Relaxed structures from a DFT study of gaseous TiCp; name: (cyclopentadienyl)titanium

They can include metastable forms and fragments. An ion may have rearranged or come apart. Learned potentials proposed many of the starting structures.

The neutral form of TiCp (5 C, 5 H and 1 Ti atoms, quartet), relaxed in ωB97X-D3(BJ):
11
pbc="F F F"
Ti -0.307 -1.792 0.417
C -0.273 -0.074 -1.181
C -1.152 0.362 -0.16
C -0.398 0.542 1.02
C 0.947 0.218 0.736
C 1.029 -0.163 -0.625
H -0.542 -0.28 -2.207
H -2.215 0.528 -0.264
H -0.785 0.857 1.979
H 1.769 0.253 1.437
H 1.928 -0.452 -1.151
